Relaxed structures: P63/mmc Li3P(0001) on P42/mmc PtS(100)

6 cells of Li3P(0001) on 4 of PtS(100), with [1-100] along [010]; the film is strained by −3.3% and −4.9% in the plane and −0.8% along its normal. The learned potential PET-MAD placed the film on the substrate, for up to three pairs of terminations. DFT then relaxed up to 6 Å on each side of the interface, with the rest of the substrate held and the rest of the film rigid, and the same atoms of each slab alone.

The interface (108 Li, 36 P, 56 Pt and 56 S atoms), relaxed in r2SCAN+rVV10:
256
Lattice="6.9529 0 0 0 12.2425 0 0 0 60.48" pbc="T T F"
Pt 3.421 9.178 7.418
Pt 6.897 9.178 7.418
S 3.47 1.526 8.827
S 6.947 1.526 8.827
S 3.47 4.583 8.821
S 6.946 4.583 8.821
Pt 1.732 0.006 8.985
Pt 5.209 0.006 8.985
Pt 1.733 6.104 8.98
Pt 5.209 6.104 8.98
S 3.47 7.591 8.982
S 6.946 7.591 8.982
S 3.471 10.763 8.981
S 6.947 10.763 8.981
Pt 3.473 3.057 10.551
Pt 6.95 3.057 10.551
Pt 0 9.179 10.651
Pt 3.476 9.179 10.651
Pt 1.74 0.011 12.349
Pt 5.216 0.011 12.349
S 0.001 1.541 12.317
S 3.478 1.541 12.317
S 0.003 4.578 12.315
S 3.479 4.578 12.315
Pt 1.74 6.108 12.349
Pt 5.216 6.108 12.349
S 0.001 7.633 12.367
S 3.478 7.633 12.367
S 0.003 10.728 12.365
S 3.479 10.728 12.365
Pt 0 3.061 14.065
Pt 3.476 3.061 14.065
Pt 0 9.182 14.065
Pt 3.476 9.182 14.065
Pt 1.738 0 15.803
Pt 5.215 0 15.803
S 0 1.53 15.803
S 3.476 1.53 15.803
S 0 4.591 15.803
S 3.476 4.591 15.803
Pt 1.738 6.121 15.803
Pt 5.215 6.121 15.803
S 0 7.652 15.803
S 3.476 7.652 15.803
S 0 10.712 15.803
S 3.476 10.712 15.803
Pt 0 3.061 17.541
Pt 3.476 3.061 17.541
Pt 0 9.182 17.541
Pt 3.476 9.182 17.541
Pt 1.738 0 19.28
Pt 5.215 0 19.28
S 0 1.53 19.28
S 3.476 1.53 19.28
S 0 4.591 19.28
S 3.476 4.591 19.28
Pt 1.738 6.121 19.28
Pt 5.215 6.121 19.28
S 0 7.652 19.28
S 3.476 7.652 19.28
S 0 10.712 19.28
S 3.476 10.712 19.28
Pt 0 3.061 21.018
Pt 3.476 3.061 21.018
Pt 0 9.182 21.018
Pt 3.476 9.182 21.018
Pt 1.738 0 22.756
Pt 5.215 0 22.756
S 0 1.53 22.756
S 3.476 1.53 22.756
S 0 4.591 22.756
S 3.476 4.591 22.756
Pt 1.738 6.121 22.756
Pt 5.215 6.121 22.756
S 0 7.652 22.756
S 3.476 7.652 22.756
S 0 10.712 22.756
S 3.476 10.712 22.756
Pt 0 3.061 24.494
Pt 3.476 3.061 24.494
Pt 0 9.182 24.494
Pt 3.476 9.182 24.494
S 0.005 1.51 26.183
S 3.479 1.534 26.242
S 0.014 4.609 26.185
S 3.486 4.585 26.243
Pt 1.753 6.124 26.212
Pt 5.222 6.124 26.23
S 0.014 7.647 26.215
S 0.005 10.715 26.216
Pt 1.745 12.238 26.215
Pt 5.214 12.239 26.23
S 3.486 7.664 26.256
S 3.478 10.699 26.257
Pt 0.043 3.055 27.88
Pt 0.047 9.182 27.943
Pt 3.497 3.057 28.013
Pt 3.48 9.183 28.026
Pt 5.252 0.035 29.536
Pt 5.272 6.083 29.501
Pt 1.786 0.051 29.586
S 0.026 1.538 29.582
S 0.057 4.57 29.588
Pt 1.811 6.067 29.606
S 0.07 7.635 29.63
S 0.047 10.728 29.63
S 3.531 7.608 29.716
S 3.505 10.751 29.729
S 3.542 1.563 29.759
S 3.562 4.545 29.762
Pt 6.935 3.043 31.387
Li 0.892 9.239 31.547
Pt 3.743 3.025 31.637
Li 5.323 7.813 31.596
Li 5.286 10.66 31.669
Li 1.594 1.145 31.945
Li 5.735 5.258 31.885
Li 1.618 4.884 32.008
Li 2.681 7.198 32.324
Li 5.894 0.882 32.398
Li 2.684 11.142 32.45
P 3.659 1.135 33.228
P 3.891 9.171 33.238
P 3.791 4.863 33.297
P 0.281 7.005 33.267
P 0.315 11.213 33.269
P 0.245 2.926 33.562
Li 6.183 9.138 33.771
Li 2.51 3.023 33.993
Li 4.755 7.097 34.22
Li 1.673 9.125 34.25
Li 6.149 5.046 34.281
Li 4.912 11.327 34.283
Li 4.962 2.822 34.362
Li 1.444 0.722 34.503
Li 1.76 5.542 34.519
Li 3.768 1.013 35.822
Li 0.232 7.195 35.783
Li 3.848 9.163 35.751
Li 0.261 11.056 35.773
Li 0.336 2.982 35.923
Li 3.849 4.912 35.855
Li 6.11 0.935 36.972
P 1.482 5.032 37
P 4.948 7.043 36.985
Li 2.626 7.088 36.977
P 1.463 9.11 37.029
Li 2.614 11.147 36.98
P 4.94 11.163 37.021
P 1.485 0.96 37.051
P 4.966 2.996 37.062
Li 6.084 9.114 37.122
Li 2.64 2.99 37.158
Li 6.118 5.038 37.198
Li 3.783 0.951 38.29
Li 0.306 2.991 38.29
Li 3.783 5.031 38.29
Li 0.306 7.072 38.29
Li 3.783 9.112 38.29
Li 0.306 11.153 38.29
Li 1.46 0.951 39.56
Li 4.937 2.991 39.56
Li 1.46 5.032 39.56
Li 4.937 7.072 39.56
Li 1.46 9.112 39.56
Li 4.937 11.153 39.56
P 3.771 0.952 40.794
Li 6.097 0.952 40.794
P 0.294 2.993 40.794
Li 2.62 2.992 40.794
P 3.771 5.033 40.794
Li 6.097 5.032 40.794
P 0.294 7.074 40.794
Li 2.62 7.073 40.794
P 3.771 9.114 40.794
Li 6.097 9.113 40.794
P 0.294 11.155 40.794
Li 2.62 11.154 40.794
Li 1.461 0.951 42.027
Li 4.938 2.991 42.027
Li 1.461 5.032 42.027
Li 4.938 7.072 42.027
Li 1.461 9.113 42.027
Li 4.938 11.153 42.027
Li 3.783 0.95 43.297
Li 0.306 2.991 43.297
Li 3.783 5.031 43.297
Li 0.306 7.072 43.297
Li 3.783 9.112 43.297
Li 0.306 11.152 43.297
P 1.474 0.95 44.53
Li 6.101 0.951 44.529
Li 2.624 2.991 44.529
P 4.951 2.99 44.53
P 1.474 5.031 44.53
Li 6.101 5.032 44.529
Li 2.624 7.072 44.529
P 4.951 7.071 44.53
P 1.474 9.112 44.53
Li 6.101 9.113 44.529
Li 2.624 11.153 44.529
P 4.951 11.152 44.53
Li 3.783 0.951 45.764
Li 0.306 2.991 45.764
Li 3.783 5.031 45.764
Li 0.306 7.072 45.764
Li 3.783 9.112 45.764
Li 0.306 11.153 45.764
Li 1.46 0.951 47.034
Li 4.937 2.991 47.034
Li 1.46 5.032 47.034
Li 4.937 7.072 47.034
Li 1.46 9.112 47.034
Li 4.937 11.153 47.034
P 3.771 0.952 48.267
Li 6.097 0.952 48.267
P 0.294 2.993 48.267
Li 2.62 2.992 48.267
P 3.771 5.033 48.267
Li 6.097 5.032 48.267
P 0.294 7.074 48.267
Li 2.62 7.073 48.267
P 3.771 9.114 48.267
Li 6.097 9.113 48.267
P 0.294 11.155 48.267
Li 2.62 11.154 48.267
Li 1.463 0.951 49.496
Li 4.94 2.991 49.496
Li 1.463 5.032 49.496
Li 4.94 7.072 49.496
Li 1.463 9.113 49.496
Li 4.94 11.153 49.496
Li 3.787 0.95 50.761
Li 0.311 2.991 50.761
Li 3.787 5.031 50.761
Li 0.311 7.072 50.761
Li 3.787 9.112 50.761
Li 0.311 11.152 50.761
Li 6.106 0.95 51.904
Li 2.63 2.991 51.904
Li 6.106 5.031 51.904
Li 2.63 7.072 51.904
Li 6.106 9.112 51.904
Li 2.63 11.152 51.904
P 1.475 0.948 52.025
P 4.952 2.988 52.025
P 1.475 5.029 52.025
P 4.952 7.069 52.025
P 1.475 9.11 52.025
P 4.952 11.15 52.025
Li 3.784 0.95 53.177
Li 0.308 2.99 53.177
Li 3.784 5.031 53.177
Li 0.308 7.071 53.177
Li 3.784 9.112 53.177
Li 0.308 11.152 53.177

The strained slab of P63/mmc Li3P(0001) alone (108 Li and 36 P atoms), relaxed in r2SCAN+rVV10:
144
Lattice="6.9529 0 0 0 12.2425 0 0 0 34.56" pbc="T T F"
Li 1.486 0.951 6.707
Li 4.957 2.994 6.707
Li 1.482 5.029 6.707
Li 4.963 7.074 6.707
Li 1.479 9.115 6.708
Li 4.959 11.148 6.707
P 0.315 2.991 7.85
P 3.791 0.95 7.85
Li 6.116 0.951 7.937
P 3.791 5.032 7.85
Li 6.116 5.031 7.948
P 0.315 7.072 7.851
Li 2.64 7.072 7.938
P 3.791 9.112 7.851
P 0.315 11.153 7.851
Li 2.64 11.153 7.948
Li 2.64 2.991 7.951
Li 6.116 9.112 7.957
Li 1.48 0.95 9.133
Li 4.962 2.988 9.133
Li 1.484 5.035 9.133
Li 4.956 7.07 9.133
Li 1.488 9.109 9.134
Li 4.96 11.158 9.133
Li 3.804 0.952 10.414
Li 0.331 2.992 10.414
Li 3.806 5.029 10.414
Li 0.328 7.073 10.414
Li 3.808 9.114 10.414
Li 0.33 11.151 10.414
P 1.497 0.951 11.657
Li 6.124 0.951 11.657
Li 2.648 2.991 11.663
P 4.974 2.991 11.656
P 1.497 5.031 11.657
Li 6.124 5.032 11.659
Li 2.648 7.072 11.657
P 4.974 7.072 11.657
P 1.497 9.112 11.657
Li 6.125 9.112 11.664
Li 2.648 11.153 11.66
P 4.974 11.153 11.657
Li 3.806 0.951 12.904
Li 0.329 2.991 12.904
Li 3.806 5.031 12.904
Li 0.329 7.072 12.904
Li 3.806 9.112 12.904
Li 0.329 11.153 12.904
Li 1.484 0.951 14.174
Li 4.96 2.991 14.174
Li 1.484 5.032 14.174
Li 4.96 7.072 14.174
Li 1.484 9.112 14.174
Li 4.96 11.153 14.174
P 3.794 0.953 15.407
Li 6.12 0.952 15.407
P 0.317 2.993 15.407
Li 2.643 2.992 15.407
P 3.794 5.033 15.407
Li 6.12 5.033 15.407
P 0.317 7.074 15.407
Li 2.643 7.073 15.407
P 3.794 9.114 15.407
Li 6.12 9.113 15.407
P 0.317 11.155 15.407
Li 2.643 11.154 15.407
Li 1.484 0.951 16.641
Li 4.961 2.991 16.641
Li 1.484 5.032 16.641
Li 4.961 7.072 16.641
Li 1.484 9.113 16.641
Li 4.961 11.153 16.641
Li 3.806 0.95 17.91
Li 0.33 2.991 17.91
Li 3.806 5.031 17.91
Li 0.33 7.072 17.91
Li 3.806 9.112 17.91
Li 0.33 11.152 17.91
P 1.498 0.95 19.144
Li 6.124 0.951 19.143
Li 2.648 2.991 19.143
P 4.974 2.99 19.144
P 1.498 5.031 19.144
Li 6.124 5.032 19.143
Li 2.648 7.072 19.143
P 4.974 7.071 19.144
P 1.498 9.112 19.144
Li 6.124 9.113 19.143
Li 2.648 11.153 19.143
P 4.974 11.152 19.144
Li 3.806 0.951 20.377
Li 0.329 2.991 20.377
Li 3.806 5.031 20.377
Li 0.329 7.072 20.377
Li 3.806 9.112 20.377
Li 0.329 11.153 20.377
Li 1.484 0.951 21.647
Li 4.96 2.991 21.647
Li 1.484 5.032 21.647
Li 4.96 7.072 21.647
Li 1.484 9.112 21.647
Li 4.96 11.153 21.647
P 3.794 0.953 22.881
Li 6.12 0.952 22.881
P 0.317 2.993 22.881
Li 2.643 2.992 22.881
P 3.794 5.033 22.881
Li 6.12 5.033 22.881
P 0.317 7.074 22.881
Li 2.643 7.073 22.881
P 3.794 9.114 22.881
Li 6.12 9.113 22.881
P 0.317 11.155 22.881
Li 2.643 11.154 22.881
Li 1.486 0.951 24.11
Li 4.963 2.992 24.11
Li 1.486 5.032 24.11
Li 4.963 7.072 24.11
Li 1.486 9.113 24.11
Li 4.963 11.153 24.11
Li 3.81 0.95 25.375
Li 0.334 2.991 25.375
Li 3.81 5.031 25.375
Li 0.334 7.072 25.375
Li 3.81 9.112 25.375
Li 0.334 11.152 25.375
Li 6.129 0.95 26.517
Li 2.653 2.991 26.517
Li 6.129 5.031 26.517
Li 2.653 7.072 26.517
Li 6.129 9.112 26.517
Li 2.653 11.152 26.517
P 1.498 0.948 26.639
P 4.975 2.988 26.639
P 1.498 5.029 26.639
P 4.975 7.069 26.639
P 1.498 9.11 26.639
P 4.975 11.15 26.639
Li 3.807 0.95 27.791
Li 0.331 2.99 27.791
Li 3.807 5.031 27.791
Li 0.331 7.071 27.791
Li 3.807 9.112 27.791
Li 0.331 11.152 27.791

The interface (108 Li, 36 P, 56 Pt and 56 S atoms), relaxed in r2SCAN+rVV10:
256
Lattice="6.9529 0 0 0 12.2425 0 0 0 60.48" pbc="T T F"
S 3.447 1.509 6.596
S 6.924 1.509 6.596
S 3.447 10.701 6.575
S 6.923 10.701 6.575
Pt 1.708 12.226 6.677
Pt 5.184 12.226 6.677
Pt 3.46 2.962 8.314
Pt 6.937 2.962 8.314
Pt 3.459 9.265 8.31
Pt 6.935 9.265 8.31
S 3.469 1.513 10.027
S 6.946 1.513 10.027
S 3.475 4.598 9.982
S 6.952 4.598 9.982
Pt 1.737 6.119 10.024
Pt 5.213 6.119 10.024
S 3.475 7.639 9.987
S 6.951 7.639 9.987
S 3.47 10.718 10.021
S 6.946 10.718 10.021
Pt 1.732 12.237 9.984
Pt 5.208 12.237 9.984
Pt 3.472 3.064 11.731
Pt 6.949 3.064 11.731
Pt 3.473 9.176 11.731
Pt 6.95 9.176 11.731
Pt 1.738 0 13.461
Pt 5.215 0 13.461
S 0 1.53 13.461
S 3.476 1.53 13.461
S 0 4.591 13.461
S 3.476 4.591 13.461
Pt 1.738 6.121 13.461
Pt 5.215 6.121 13.461
S 0 7.652 13.461
S 3.476 7.652 13.461
S 0 10.712 13.461
S 3.476 10.712 13.461
Pt 0 3.061 15.199
Pt 3.476 3.061 15.199
Pt 0 9.182 15.199
Pt 3.476 9.182 15.199
Pt 1.738 0 16.938
Pt 5.215 0 16.938
S 0 1.53 16.938
S 3.476 1.53 16.938
S 0 4.591 16.938
S 3.476 4.591 16.938
Pt 1.738 6.121 16.938
Pt 5.215 6.121 16.938
S 0 7.652 16.938
S 3.476 7.652 16.938
S 0 10.712 16.938
S 3.476 10.712 16.938
Pt 0 3.061 18.676
Pt 3.476 3.061 18.676
Pt 0 9.182 18.676
Pt 3.476 9.182 18.676
Pt 1.738 0 20.414
Pt 5.215 0 20.414
S 0 1.53 20.414
S 3.476 1.53 20.414
S 0 4.591 20.414
S 3.476 4.591 20.414
Pt 1.738 6.121 20.414
Pt 5.215 6.121 20.414
S 0 7.652 20.414
S 3.476 7.652 20.414
S 0 10.712 20.414
S 3.476 10.712 20.414
Pt 0 3.061 22.152
Pt 3.476 3.061 22.152
Pt 0 9.182 22.152
Pt 3.476 9.182 22.152
Pt 1.738 0 23.891
Pt 5.215 0 23.891
S 0 1.53 23.891
S 3.476 1.53 23.891
S 0 4.591 23.891
S 3.476 4.591 23.891
Pt 1.738 6.121 23.891
Pt 5.215 6.121 23.891
S 0 7.652 23.891
S 3.476 7.652 23.891
S 0 10.712 23.891
S 3.476 10.712 23.891
Pt 3.484 3.058 25.629
Pt 6.943 3.059 25.63
Pt 0.008 9.186 25.629
Pt 3.466 9.187 25.629
Pt 1.736 0.038 27.3
S 0.002 4.603 27.337
S 3.47 4.604 27.329
S 3.476 7.648 27.335
S 6.948 7.649 27.34
Pt 5.214 12.214 27.291
S 3.517 1.52 27.359
S 6.909 1.521 27.361
Pt 1.736 6.127 27.384
Pt 5.213 6.125 27.381
S 0.041 10.731 27.352
S 3.433 10.732 27.354
Pt 3.674 3.11 29.033
Pt 6.749 3.09 29.044
Pt 3.269 9.15 29.034
Pt 0.196 9.167 29.04
Pt 1.745 6.095 30.612
Pt 5.21 6.161 30.642
S 3.518 4.588 30.717
S 6.908 4.566 30.746
S 0.037 7.695 30.747
S 3.437 7.675 30.719
Li 6.294 2.808 32.524
Li 6.319 9.435 32.524
Li 1.977 4.152 32.618
Li 1.947 8.082 32.625
Li 2.576 12.23 32.694
Li 6.374 6.109 32.96
Li 3.802 6.122 33.32
Li 0.069 0 33.565
Li 3.719 10.067 33.749
Li 3.715 2.168 33.77
P 1.346 2.039 33.982
P 1.35 10.204 33.992
P 4.716 12.241 34.035
P 4.99 4.123 34.232
P 4.997 8.119 34.22
P 1.508 6.121 34.282
Li 0.33 4.103 34.72
Li 0.33 8.139 34.733
Li 2.478 -0.001 35.22
Li 5.999 1.91 35.176
Li 5.998 10.336 35.175
Li 2.789 4.218 35.291
Li 2.791 8.033 35.283
Li 5.833 6.121 35.438
Li 4.819 0.003 36.596
Li 1.427 2.064 36.578
Li 1.425 10.184 36.581
Li 4.95 3.996 36.688
Li 1.406 6.124 36.702
Li 4.951 8.252 36.684
Li 0.254 0.003 37.802
Li 3.748 6.124 37.799
P 2.571 0.003 37.857
Li 3.732 2.034 37.857
P 6.067 2.036 37.864
Li 0.27 4.077 37.947
P 2.592 4.079 37.882
P 6.075 6.125 37.934
P 2.592 8.17 37.879
Li 3.731 10.215 37.856
P 6.067 10.213 37.863
Li 0.269 8.173 37.95
Li 4.895 0.003 39.136
Li 1.419 2.044 39.136
Li 4.895 4.084 39.136
Li 1.419 6.124 39.136
Li 4.895 8.165 39.136
Li 1.419 10.205 39.136
Li 2.573 0.003 40.406
Li 6.049 2.044 40.406
Li 2.573 4.084 40.406
Li 6.049 6.125 40.406
Li 2.573 8.165 40.406
Li 6.049 10.206 40.406
Li 0.256 0.004 41.639
P 4.883 0.005 41.639
P 1.407 2.046 41.639
Li 3.733 2.045 41.639
Li 0.256 4.085 41.639
P 4.883 4.086 41.639
P 1.407 6.127 41.639
Li 3.733 6.126 41.639
Li 0.256 8.166 41.639
P 4.883 8.167 41.639
P 1.407 10.207 41.639
Li 3.733 10.207 41.639
Li 2.574 0.004 42.872
Li 6.05 2.044 42.872
Li 2.574 4.085 42.872
Li 6.05 6.125 42.872
Li 2.574 8.165 42.872
Li 6.05 10.206 42.872
Li 4.895 0.003 44.142
Li 1.419 2.043 44.142
Li 4.895 4.084 44.142
Li 1.419 6.124 44.142
Li 4.895 8.165 44.142
Li 1.419 10.205 44.142
Li 0.261 0.003 45.375
P 2.587 0.003 45.376
Li 3.737 2.044 45.375
P 6.063 2.043 45.376
Li 0.261 4.084 45.375
P 2.587 4.083 45.376
Li 3.737 6.125 45.375
P 6.063 6.124 45.376
Li 0.261 8.165 45.375
P 2.587 8.164 45.376
Li 3.737 10.206 45.375
P 6.063 10.205 45.376
Li 4.895 0.003 46.609
Li 1.419 2.044 46.609
Li 4.895 4.084 46.609
Li 1.419 6.124 46.609
Li 4.895 8.165 46.609
Li 1.419 10.205 46.609
Li 2.573 0.003 47.879
Li 6.049 2.044 47.879
Li 2.573 4.084 47.879
Li 6.049 6.125 47.879
Li 2.573 8.165 47.879
Li 6.049 10.206 47.879
Li 0.256 0.004 49.112
P 4.883 0.005 49.113
P 1.407 2.046 49.113
Li 3.733 2.045 49.112
Li 0.256 4.085 49.112
P 4.883 4.086 49.113
P 1.407 6.127 49.113
Li 3.733 6.126 49.112
Li 0.256 8.166 49.112
P 4.883 8.167 49.113
P 1.407 10.207 49.113
Li 3.733 10.207 49.112
Li 2.576 0.004 50.342
Li 6.052 2.044 50.342
Li 2.576 4.085 50.342
Li 6.052 6.125 50.342
Li 2.576 8.165 50.342
Li 6.052 10.206 50.342
Li 4.9 0.003 51.607
Li 1.423 2.043 51.607
Li 4.9 4.084 51.607
Li 1.423 6.124 51.607
Li 4.9 8.165 51.607
Li 1.423 10.205 51.607
Li 0.266 0.003 52.749
Li 3.742 2.043 52.749
Li 0.266 4.084 52.749
Li 3.742 6.124 52.749
Li 0.266 8.165 52.749
Li 3.742 10.205 52.749
P 2.588 0.001 52.871
P 6.064 2.041 52.871
P 2.588 4.082 52.871
P 6.064 6.122 52.871
P 2.588 8.162 52.871
P 6.064 10.203 52.871
Li 4.896 0.003 54.023
Li 1.42 2.043 54.023
Li 4.896 4.083 54.023
Li 1.42 6.124 54.023
Li 4.896 8.164 54.023
Li 1.42 10.205 54.023
